Relaxed point defects in RbAg3Al2 (Cmcm)

Each is one defect in a periodic cell, named by the atoms that it adds and removes. Nearby atoms may have rearranged, and its site needn't be the most stable one. Unless it was free, the lattice is the bulk crystal's, which may come from another functional.

One interstitial S atom (Ag12Al8Rb4S), relaxed in r2SCAN with the lattice free:
25
Lattice="0.3157 8.9496 -0.0002 5.7158 -4.2558 5.5009 11.4316 -8.5118 0" pbc="T T T"
Al 2.514 4.704 0.043
Al 3.648 -0.024 0.081
Rb 11.618 -7.129 1.272
Ag 9.191 -1.789 1.345
Ag 8.649 2.631 1.327
Ag 11.595 -3.541 1.371
Ag 5.879 0.715 1.37
Ag 3.475 2.467 1.395
Ag 2.933 6.887 1.413
Rb 5.902 -2.873 1.469
Al 9.364 -4.28 2.659
Al 8.23 0.448 2.697
Al 13.851 -3.954 2.76
Al 3.562 0.07 2.775
Ag 14.698 -10.848 4.121
Ag 9.144 -6.579 4.121
Ag 13.928 -6.36 4.121
Ag 11.546 -4.546 4.121
S 7.567 -3.863 4.121
Ag 8.532 -1.622 4.121
Rb 11.801 -0.884 4.121
Ag 5.91 -0.209 4.121
Rb 5.685 3.033 4.121
Al 14.994 -8.442 5.466
Al 13.851 -3.954 5.481
